Relaxed structures from a DFT study of CF2 adsorbed on bare Ru(0001)

They can include metastable forms and reference structures, such as a clean host or a free molecule. Learned potentials proposed many of the starting structures, and made any amorphous part.

A slab (CF2Ru64), relaxed in rev-vdW-DF2 with the first 32 atoms held:
67
Lattice="10.8452 0 0 -5.4226 9.3922 0 0 0 23.1219" pbc="T T F"
Ru 0 1.565 5.027
Ru 2.711 1.565 5.027
Ru 5.423 1.565 5.027
Ru 8.134 1.565 5.027
Ru -1.356 3.914 5.027
Ru 1.356 3.914 5.027
Ru 4.066 3.914 5.027
Ru 6.779 3.914 5.027
Ru -2.711 6.262 5.027
Ru 0 6.262 5.027
Ru 2.711 6.262 5.027
Ru 5.423 6.262 5.027
Ru -4.066 8.609 5.027
Ru -1.356 8.609 5.027
Ru 1.356 8.609 5.027
Ru 4.066 8.609 5.027
Ru 1.356 0.783 7.164
Ru 4.066 0.783 7.164
Ru 6.779 0.783 7.164
Ru 9.49 0.783 7.164
Ru 0 3.131 7.164
Ru 2.711 3.131 7.164
Ru 5.423 3.131 7.164
Ru 8.134 3.131 7.164
Ru -1.356 5.479 7.164
Ru 1.356 5.479 7.164
Ru 4.066 5.479 7.164
Ru 6.779 5.479 7.164
Ru -2.711 7.827 7.164
Ru 0 7.827 7.164
Ru 2.711 7.827 7.164
Ru 5.423 7.827 7.164
Ru 0.005 1.563 9.305
Ru 2.729 1.568 9.297
Ru 5.425 1.564 9.291
Ru 8.145 1.562 9.295
Ru -1.351 3.909 9.299
Ru 1.368 3.914 9.272
Ru 4.071 3.907 9.292
Ru 6.8 3.918 9.299
Ru -2.706 6.259 9.296
Ru 0.007 6.256 9.297
Ru 2.717 6.255 9.293
Ru 5.429 6.259 9.295
Ru -4.059 8.604 9.305
Ru -1.346 8.607 9.274
Ru 1.359 8.606 9.294
Ru 4.074 8.606 9.292
Ru 5.465 3.154 11.347
Ru 1.327 0.763 11.363
Ru 4.09 0.786 11.438
Ru 6.78 0.776 11.355
Ru 9.476 0.779 11.355
Ru -0.012 3.137 11.351
Ru 2.726 3.142 11.439
Ru 8.15 3.127 11.359
Ru -1.347 5.482 11.356
Ru 1.37 5.461 11.354
Ru 4.065 5.479 11.358
Ru 6.786 5.489 11.357
Ru -2.707 7.804 11.352
Ru -0.003 7.846 11.354
Ru 2.71 7.825 11.356
Ru 5.415 7.813 11.354
C 3.225 1.855 12.983
F 2.102 1.207 13.614
F 3.955 2.276 14.046

A slab (CF2Ru64), relaxed in vdW-DF2 with the first 32 atoms held:
67
Lattice="11.1785 0 0 -5.5893 9.6809 0 0 0 23.8326" pbc="T T F"
Ru 0 1.613 5.181
Ru 2.795 1.613 5.181
Ru 5.589 1.613 5.181
Ru 8.384 1.613 5.181
Ru -1.398 4.034 5.181
Ru 1.398 4.034 5.181
Ru 4.191 4.034 5.181
Ru 6.987 4.034 5.181
Ru -2.795 6.455 5.181
Ru 0 6.455 5.181
Ru 2.795 6.455 5.181
Ru 5.589 6.455 5.181
Ru -4.191 8.874 5.181
Ru -1.398 8.874 5.181
Ru 1.398 8.874 5.181
Ru 4.191 8.874 5.181
Ru 1.398 0.807 7.384
Ru 4.191 0.807 7.384
Ru 6.987 0.807 7.384
Ru 9.782 0.807 7.384
Ru 0 3.227 7.384
Ru 2.795 3.227 7.384
Ru 5.589 3.227 7.384
Ru 8.384 3.227 7.384
Ru -1.398 5.647 7.384
Ru 1.398 5.647 7.384
Ru 4.191 5.647 7.384
Ru 6.987 5.647 7.384
Ru -2.795 8.068 7.384
Ru 0 8.068 7.384
Ru 2.795 8.068 7.384
Ru 5.589 8.068 7.384
Ru 0.003 1.612 9.59
Ru 2.814 1.617 9.587
Ru 5.588 1.612 9.579
Ru 8.394 1.611 9.579
Ru -1.393 4.029 9.583
Ru 1.412 4.036 9.553
Ru 4.192 4.026 9.58
Ru 7.013 4.042 9.583
Ru 0.007 6.449 9.583
Ru 2.798 6.447 9.579
Ru -2.789 6.453 9.58
Ru 5.596 6.452 9.579
Ru -4.185 8.869 9.59
Ru -1.386 8.875 9.557
Ru 1.399 8.871 9.58
Ru 4.197 8.871 9.577
Ru 1.348 0.776 11.704
Ru 6.985 0.799 11.703
Ru 9.767 0.804 11.702
Ru -0.011 3.233 11.696
Ru 8.405 3.223 11.705
Ru 5.647 3.261 11.687
Ru 1.417 5.619 11.702
Ru 4.189 5.648 11.705
Ru -1.388 5.652 11.701
Ru 6.996 5.663 11.703
Ru -2.79 8.046 11.697
Ru -0.009 8.1 11.702
Ru 2.793 8.066 11.701
Ru 5.58 8.053 11.699
Ru 4.228 0.812 11.811
Ru 2.814 3.249 11.811
C 3.36 1.937 13.372
F 2.238 1.289 14.05
F 4.13 2.383 14.43
